Relaxed point defects in CaTa2N4 (Cmcm)

Each is one defect in a periodic cell, named by the atoms that it adds and removes. Nearby atoms may have rearranged, and its site needn't be the most stable one. Unless it was free, the lattice is the bulk crystal's, which may come from another functional.

One N vacancy (Ca14N55Ta28), relaxed in r2SCAN:
97
Lattice="0 -10.2825 0 0 0 10.4843 -10.8012 5.1413 0" pbc="T T T"
N -4.568 -5.14 0.013
N -6.233 0.002 0.013
N 0 -0.023 0.003
Ta 0 -6.673 0.386
Ta -6.22 -6.525 0.804
Ta -3.124 -6.495 0.772
Ta -7.677 -1.354 0.772
Ta -4.582 -1.384 0.804
Ta -1.503 -1.354 0.792
Ta -9.298 3.787 0.792
N -4.626 -7.8 1.143
N -1.486 -7.797 1.1
N -9.315 -2.656 1.1
N -6.176 -2.658 1.143
N -3.091 -2.682 1.162
N 0 -2.705 1.179
N -7.711 2.459 1.162
Ca 0 -9.083 2.621
N -9.26 -5.761 2.621
N -6.186 -5.768 2.621
N -3.006 -5.817 2.621
Ca -7.72 -3.965 2.621
Ca -4.626 -4.01 2.621
Ca -1.589 -3.908 2.621
N -7.795 -0.676 2.621
N -4.615 -0.626 2.621
N -1.541 -0.62 2.621
Ca -6.175 1.131 2.621
Ca -9.212 1.233 2.621
Ca -3.082 1.176 2.621
N -4.626 -7.8 4.099
N -1.486 -7.797 4.142
N -9.315 -2.656 4.142
N -6.176 -2.658 4.099
N -3.091 -2.682 4.08
N 0 -2.705 4.063
N -7.711 2.459 4.08
Ta -6.22 -6.525 4.438
Ta -4.582 -1.384 4.438
Ta -3.124 -6.495 4.47
Ta -7.677 -1.354 4.47
Ta -1.503 -1.354 4.45
Ta -9.298 3.787 4.45
Ta 0 -6.673 4.856
N -4.568 -5.14 5.229
N -6.233 0.002 5.229
N 0 -0.023 5.239
N -1.508 -5.152 5.251
N -7.685 -5.145 5.251
N -9.293 -0.011 5.251
N -3.116 -0.004 5.251
Ta -1.61 -9.01 6.004
Ta -9.191 -3.868 6.004
Ta -6.162 -3.759 6.035
Ta -3.085 -3.755 6.033
Ta 0 -3.757 6.036
Ta -7.716 1.386 6.033
Ta -4.639 1.382 6.035
N -3.096 -7.633 6.381
N -7.705 -2.492 6.381
N -4.617 -2.468 6.381
N -1.539 -2.464 6.368
N -9.262 2.678 6.368
N -6.185 2.673 6.381
N 0 -7.602 6.488
Ca -7.701 -6.3 7.863
Ca -4.62 -6.287 7.863
Ca -1.574 -6.303 7.863
N -9.271 -4.499 7.863
N -6.156 -4.5 7.863
N -3.077 -4.486 7.863
N 0 -4.488 7.863
Ca -9.227 -1.161 7.863
Ca -3.1 -1.159 7.863
Ca 0 -1.167 7.863
Ca -6.181 -1.146 7.863
N -4.645 0.641 7.863
N -1.531 0.643 7.863
N -7.724 0.655 7.863
N 0 -7.602 9.238
N -3.096 -7.633 9.346
N -7.705 -2.492 9.346
N -4.617 -2.468 9.346
N -6.185 2.673 9.346
N -1.539 -2.464 9.358
N -9.262 2.678 9.358
Ta -1.61 -9.01 9.722
Ta -9.191 -3.868 9.722
Ta -6.162 -3.759 9.691
Ta -3.085 -3.755 9.694
Ta 0 -3.757 9.69
Ta -7.716 1.386 9.694
Ta -4.639 1.382 9.691
N -1.508 -5.152 10.476
N -7.685 -5.145 10.476
N -9.293 -0.011 10.476
N -3.116 -0.004 10.476
